Relaxed structures from a DFT study of these cases:
- Al on Ga's site near the interface of amorphous SiO2 on amorphous InGaZnO4 (model 2)
- Al on Ga's site with added H near the interface of amorphous SiO2 on amorphous InGaZnO4 (model 2)

They can include metastable forms and reference structures, such as a clean host or a free molecule. Learned potentials proposed many of the starting structures, and made any amorphous part.

A periodic cell (Ga20HIn20O150Si35Zn20, net moment 1 μB), relaxed in HSE06:
246
Lattice="11 0 0 0 11 0 0 0 26.7144" pbc="T T T"
In 8.363 5.714 0.034
In 0.012 9.053 0.04
O 6.963 1.414 0.138
O 3.548 9.076 0.116
Zn 9.018 1.158 0.205
O 7.244 3.907 0.505
Zn 10.723 3.515 0.584
O 6.734 6.887 0.707
Zn 5.881 0.11 0.945
O 6.829 9.455 0.887
O 9.758 10.559 0.964
Ga 2.559 10.533 1.091
Zn 2.692 7.586 1.215
O 9.791 7.856 1.283
Zn 2.361 2.576 1.704
O 4 6.283 1.677
O 4.231 0.053 1.801
O 9.528 2.407 1.759
O 1.472 9.188 1.795
O 1.009 4.073 1.977
O 9.074 5.341 2.029
O 1.622 0.868 2.129
In 8.539 9.24 2.231
Zn 10.75 6.555 2.28
Zn 10.556 0.747 2.429
In 7.914 3.46 2.572
In 5.757 6.701 2.57
O 3.548 3.358 2.928
O 1.526 6.84 2.927
In 2.897 5.276 3.162
O 6.621 2.056 3.377
O 7.494 7.688 3.41
Ga 4.57 10.313 3.494
O 8.953 10.833 3.516
O 6.784 5.11 3.609
Ga 1.653 8.605 3.622
O 3.555 8.798 3.693
In 0.081 3.604 3.756
Ga 8.514 6.016 3.768
O 6.371 10.252 3.761
Zn 4.82 2.434 4.008
Zn 1.905 0.783 4.18
O 0.191 1.657 4.276
O 10.092 6.771 4.321
Ga 7.398 0.707 4.383
O 9.175 4.077 4.356
O 4.479 6.303 4.392
O 3.831 0.67 4.509
O 0.903 10.015 4.607
O 1.576 4.633 5.017
Zn 6.933 8.745 5.081
Zn 10.072 0.096 5.156
Ga 5.781 5.192 5.302
Ga 3.764 7.77 5.425
O 1.83 7.834 5.504
O 8.612 1.37 5.647
O 4.593 3.711 5.561
In 0.326 6.325 5.921
O 5.046 9.088 5.945
Ga 2.81 3.679 6.107
O 6.734 6.782 6.057
O 8.338 9.614 6.128
O 6.131 1.004 6.319
O 2.433 1.874 6.408
In 9.045 3.266 6.399
O 7.077 4.271 6.389
In 4.261 0.145 6.548
Ga 1.089 9.489 6.467
O 0.022 0.025 6.911
O 9.597 5.32 6.97
O 4.071 6.747 7
Zn 7.824 0.394 7.3
Ga 0.875 1.552 7.346
Zn 6.21 2.745 7.269
Ga 7.818 5.864 7.271
O 2.676 9.911 7.291
Zn 5.676 7.805 7.414
O 10.871 3.053 7.527
O 10.867 8.429 7.533
Ga 9.031 8.864 7.627
O 1.212 6.199 7.845
O 2.84 4.198 7.866
O 8.057 2.275 8.15
Ga 3.032 6.047 8.302
O 8.251 7.393 8.373
Zn 0.005 4.737 8.488
O 4.219 0.68 8.658
Zn 3.462 2.69 8.809
O 8.287 10.111 8.836
O 5.452 3.092 9.027
O 7.164 5.286 8.977
O 5.445 8.736 9.012
In 3.57 9.561 9.141
O 1.536 1.373 9.17
Ga 0.564 7.617 9.169
H 2.307 0.807 9.35
O 2.476 7.686 9.573
O 4.187 5.793 9.789
O 10.493 6.207 9.751
Ga 8.503 2.572 9.891
Ga 5.68 4.704 9.898
Ga 8.654 5.982 9.883
O 9.901 1.392 10.185
Zn 9.643 10.487 10.178
In 5.248 1.354 10.404
In 6.944 8.896 10.373
O 0 9.027 10.474
O 9.04 4.2 10.594
Ga 0.541 1.955 10.678
O 3.605 2.611 10.789
O 0.948 3.711 10.973
O 3.219 10.474 10.959
O 7.235 1.966 11.146
Ga 3.681 7.014 11.17
O 8.006 7.117 11.192
O 5.859 10.578 11.337
Ga 2.671 3.837 11.701
O 5.975 4.754 11.716
O 8.492 9.739 11.665
O 5.317 7.834 11.843
In 1.422 9.931 11.774
Zn 10.431 4.649 11.931
O 0.838 0.976 12.177
O 2.981 5.604 12.247
In 9.622 8.063 12.341
O 2.714 8.192 12.329
In 7.362 0.299 12.621
Zn 6.991 3.37 12.61
O 10.758 6.383 12.642
In 4.31 9.661 12.702
In 6.729 6.39 12.78
Zn 1.428 6.995 13.212
O 0.296 9.003 13.431
O 2.615 3.357 13.476
O 6.138 1.939 13.589
O 8.055 4.689 13.631
O 10.331 3.435 13.682
O 2.431 10.441 13.814
O 8.875 0.6 13.911
In 0.936 2.08 13.929
O 8.166 7.544 13.882
O 5.609 10.54 14.109
In 3.475 5.052 14.272
O 5.274 6.218 14.397
Si 9.16 4.045 14.648
Si 1.145 9.85 14.559
Si 5.578 1.022 14.8
O 0.142 0.056 15.031
O 2.167 6.491 15.084
Si 9.498 10.917 15.193
O 4.109 1.482 15.288
Si 8.154 8.059 15.415
O 9.029 9.399 15.417
O 8.33 2.967 15.526
O 4.024 8.214 15.63
Si 5.298 7.221 15.702
O 1.623 2.462 15.771
O 9.857 4.994 15.787
O 6.579 8.164 15.799
O 1.462 8.923 15.834
O 6.564 1.111 16.093
Si 2.527 7.745 16.073
Si 3.146 2.409 16.17
O 3.885 3.967 16.166
O 9.147 0.695 16.556
Si 7.964 1.785 16.551
O 8.762 7.147 16.576
O 5.119 6.195 16.941
Si 9.395 5.782 17.126
Si 4.674 4.727 17.431
O 2.569 7.456 17.644
O 3.177 1.964 17.705
O 5.943 3.874 17.851
O 8.3 4.961 17.975
O 7.932 2.328 18.067
O 10.566 6.172 18.168
O 0.762 0.782 18.411
Si 7.401 3.762 18.55
O 3.669 4.828 18.661
Si 2.023 1.769 18.807
Si 2.589 7.902 19.198
O 9.873 9.776 19.243
O 1.405 3.184 19.272
O 3.001 9.442 19.429
Si 10.867 0.042 19.556
Si 10.867 6.55 19.721
O 1.141 7.53 19.778
O 2.893 1.066 19.981
O 3.656 7.039 20.027
O 7.344 3.813 20.151
Si 3.812 5.45 20.157
O 9.948 1.132 20.343
O 9.702 7.433 20.433
O 0.141 5.153 20.51
Si 2.567 10.579 20.51
Si 9.3 8.994 20.588
O 0.972 10.479 20.609
Si 1.269 3.995 20.664
O 5.269 5.247 20.741
O 7.711 9.057 20.943
O 2.667 4.736 21.031
Si 6.494 4.439 21.376
Si 9.407 0.593 21.78
O 0.994 2.873 21.789
O 9.831 9.983 21.817
O 7.788 0.543 21.875
O 3.208 10.433 21.953
O 7.373 5.468 22.216
Si 7.263 10.018 22.202
O 5.864 3.253 22.258
O 5.674 9.884 22.292
O 10.046 1.521 22.929
Si 4.414 10.598 22.989
Si 0.463 2.271 23.179
O 4.855 1.103 23.343
O 8.819 7.41 23.34
O 9.643 5.008 23.378
Si 8.276 5.884 23.485
Si 5.297 2.619 23.605
O 7.864 9.736 23.688
O 1.385 1.224 24.018
O 3.951 3.361 24.17
O 0.471 3.487 24.221
O 0.961 6.008 24.272
O 3.92 9.908 24.347
Si 8.886 8.665 24.36
Si 10.79 4.909 24.483
O 6.449 2.783 24.741
O 3.238 7.355 24.786
O 10.321 9.165 24.82
O 7.551 5.622 24.87
Si 2.078 6.385 25.378
O 5.602 8.319 25.442
Si 4.024 8.661 25.353
Si 1.213 1.281 25.643
Si 3.469 3.53 25.698
O 8.179 8.17 25.76
O 2.78 4.973 25.896
O 10.228 4.922 26.021
O 10.792 1.836 26.172
O 2.38 2.381 26.233
O 1.552 10.827 26.251
Si 6.358 2.87 26.359
Si 6.766 8.234 26.524
O 4.76 3.17 26.649
O 1.332 7.163 26.576

A periodic cell (Ga20In20O150Si35Zn20), relaxed in r2SCAN:
245
Lattice="11 0 0 0 11 0 0 0 26.7144" pbc="T T T"
In 8.419 5.814 0.089
In 0.009 9.049 0.056
Zn 9.045 1.177 0.248
O 7.011 1.469 0.16
O 3.532 9.068 0.15
O 7.267 3.97 0.527
Zn 10.748 3.532 0.597
O 6.716 6.93 0.729
O 6.816 9.508 0.899
Zn 5.922 0.201 1.005
O 9.762 10.558 0.998
Ga 2.558 10.527 1.114
Zn 2.674 7.575 1.239
O 9.739 7.816 1.264
Zn 2.379 2.537 1.723
O 3.972 6.252 1.664
O 4.245 0.068 1.796
O 9.572 2.433 1.805
O 1.45 9.181 1.817
O 1.051 4.072 1.99
O 9.1 5.34 2.085
O 1.638 0.848 2.171
Zn 10.722 6.584 2.337
In 8.505 9.241 2.258
Zn 10.58 0.719 2.461
In 7.903 3.455 2.578
In 5.732 6.673 2.577
O 3.579 3.333 2.922
O 1.503 6.838 2.941
In 2.852 5.237 3.151
O 6.621 2.004 3.343
O 7.487 7.66 3.431
Ga 4.579 10.282 3.465
O 8.945 10.821 3.549
O 6.767 5.081 3.624
Ga 1.65 8.601 3.643
In 0.04 3.587 3.733
O 3.559 8.768 3.688
Ga 8.502 5.998 3.826
O 6.38 10.21 3.76
Zn 4.837 2.4 4
Zn 1.914 0.829 4.297
O 0.157 1.635 4.252
Ga 7.374 0.691 4.437
O 9.157 4.088 4.399
O 4.458 6.264 4.382
O 10.079 6.785 4.38
O 3.866 0.64 4.497
O 0.916 10.015 4.631
O 1.557 4.609 5.022
Zn 6.934 8.707 5.099
Zn 10.079 0.088 5.167
Ga 5.743 5.16 5.321
Ga 3.757 7.723 5.43
O 1.833 7.799 5.519
O 4.578 3.647 5.565
O 8.643 1.371 5.657
In 0.31 6.309 5.995
O 5.056 9.025 5.951
Ga 2.775 3.588 6.09
O 6.721 6.77 6.058
O 8.335 9.597 6.133
O 6.185 0.978 6.227
O 2.316 1.792 6.274
In 9.047 3.265 6.434
O 7.051 4.251 6.399
In 4.325 0.065 6.506
Ga 1.089 9.484 6.48
O 10.979 10.983 6.94
O 9.583 5.327 7.029
O 4.101 6.636 6.971
Zn 7.863 0.392 7.304
Zn 6.162 2.711 7.255
Ga 7.788 5.849 7.278
O 2.704 9.879 7.251
Ga 0.853 1.51 7.436
O 10.869 3.063 7.532
Zn 5.65 7.762 7.454
O 10.886 8.362 7.517
Ga 9.053 8.853 7.627
O 2.863 4.046 7.862
O 1.256 6.136 7.911
O 8.027 2.256 8.148
Ga 3.069 5.879 8.249
O 8.235 7.398 8.378
O 4.416 0.613 8.583
Zn 0.026 4.683 8.61
Zn 3.304 2.432 8.85
O 8.309 10.108 8.834
O 5.408 3.064 8.994
O 7.129 5.294 8.985
O 5.4 8.715 9.026
O 1.634 1.34 9.101
Ga 0.622 7.623 9.19
In 3.545 9.694 9.153
O 2.496 7.793 9.602
O 4.15 5.771 9.772
Ga 8.658 6.004 9.848
O 10.509 6.254 9.779
Ga 8.538 2.573 9.872
Ga 5.639 4.657 9.879
O 9.937 1.403 10.145
Zn 9.677 10.513 10.17
In 6.953 8.906 10.342
In 5.283 1.367 10.398
Ga 0.65 1.936 10.519
O 9.106 4.217 10.505
O 0.029 9.058 10.459
O 3.654 2.622 10.818
O 0.974 3.745 10.85
O 3.323 10.531 11.025
O 7.272 2.002 11.139
Ga 3.667 7.073 11.113
O 8.021 7.13 11.171
O 5.921 10.591 11.325
Ga 2.682 3.88 11.637
O 8.528 9.753 11.647
O 5.956 4.753 11.696
In 1.47 9.991 11.743
O 5.33 7.847 11.814
Zn 10.478 4.661 11.875
O 0.848 1.015 12.098
O 2.969 5.652 12.202
In 9.656 8.072 12.308
O 2.734 8.229 12.342
In 7.41 0.323 12.603
Zn 6.993 3.388 12.596
O 10.779 6.379 12.645
In 6.736 6.401 12.745
In 4.348 9.669 12.725
Zn 1.448 7.018 13.184
O 2.597 3.392 13.417
O 0.31 9.039 13.396
O 6.137 1.96 13.559
O 10.347 3.485 13.632
O 8.062 4.728 13.573
O 2.444 10.493 13.807
O 8.928 0.703 13.868
In 0.937 2.09 13.86
O 8.183 7.56 13.852
O 5.65 10.555 14.12
In 3.475 5.07 14.226
O 5.281 6.229 14.366
Si 1.156 9.878 14.534
Si 9.173 4.095 14.6
Si 5.589 1.053 14.786
O 0.157 0.088 15.01
O 2.169 6.505 15.07
Si 9.511 10.983 15.156
O 4.111 1.499 15.266
O 8.987 9.478 15.343
Si 8.166 8.102 15.376
O 8.331 3.022 15.478
O 4.032 8.236 15.596
O 1.611 2.486 15.716
Si 5.302 7.232 15.674
O 9.849 5.048 15.753
O 6.591 8.165 15.776
O 1.463 8.944 15.809
O 6.576 1.169 16.08
Si 3.13 2.427 16.135
O 3.877 3.986 16.136
Si 2.532 7.765 16.052
O 9.164 0.757 16.524
Si 7.981 1.85 16.524
O 8.832 7.239 16.549
O 5.112 6.21 16.919
Si 9.39 5.836 17.096
Si 4.656 4.743 17.411
O 2.58 7.493 17.63
O 3.146 1.989 17.675
O 5.917 3.886 17.86
O 8.241 5.05 17.917
O 7.966 2.406 18.038
O 10.554 6.169 18.171
O 0.739 0.796 18.404
Si 7.395 3.825 18.531
O 3.642 4.85 18.638
Si 2.003 1.79 18.79
Si 2.584 7.923 19.191
O 1.379 3.201 19.266
O 9.86 9.787 19.259
O 2.998 9.463 19.444
Si 10.853 0.06 19.562
Si 10.858 6.56 19.722
O 1.13 7.549 19.764
O 2.884 1.093 19.962
O 3.647 7.051 20.021
O 7.367 3.871 20.14
Si 3.804 5.458 20.142
O 9.934 1.149 20.358
O 9.691 7.439 20.444
O 0.136 5.169 20.526
Si 2.562 10.612 20.515
Si 9.291 9.002 20.609
O 0.965 10.506 20.617
Si 1.261 4.003 20.667
O 5.266 5.25 20.723
O 2.667 4.737 21.025
O 7.699 9.065 20.971
Si 6.495 4.457 21.376
Si 9.399 0.605 21.799
O 0.994 2.876 21.795
O 9.827 9.993 21.838
O 7.776 0.557 21.894
O 3.203 10.495 21.965
Si 7.245 10.032 22.226
O 5.867 3.256 22.251
O 7.349 5.48 22.256
O 5.654 9.892 22.323
O 10.044 1.53 22.951
Si 4.4 10.623 23.019
Si 0.469 2.276 23.191
O 4.875 1.116 23.392
O 9.637 5.013 23.396
O 8.815 7.425 23.359
Si 8.271 5.896 23.518
Si 5.315 2.644 23.62
O 7.852 9.757 23.713
O 1.392 1.227 24.033
O 3.964 3.384 24.189
O 0.48 3.495 24.236
O 0.961 6.022 24.279
Si 8.88 8.685 24.378
O 3.873 9.925 24.367
Si 10.792 4.916 24.497
O 6.476 2.831 24.749
O 3.237 7.358 24.816
O 10.321 9.186 24.831
O 7.572 5.649 24.923
Si 2.071 6.388 25.4
O 5.595 8.364 25.446
Si 4.008 8.679 25.376
Si 1.223 1.277 25.661
Si 3.479 3.537 25.723
O 8.17 8.201 25.784
O 2.761 4.969 25.923
O 10.247 4.933 26.045
O 10.803 1.845 26.2
O 2.402 2.368 26.253
O 1.546 10.818 26.271
Si 6.392 2.926 26.372
Si 6.749 8.28 26.542
O 1.313 7.166 26.597
O 4.784 3.194 26.668
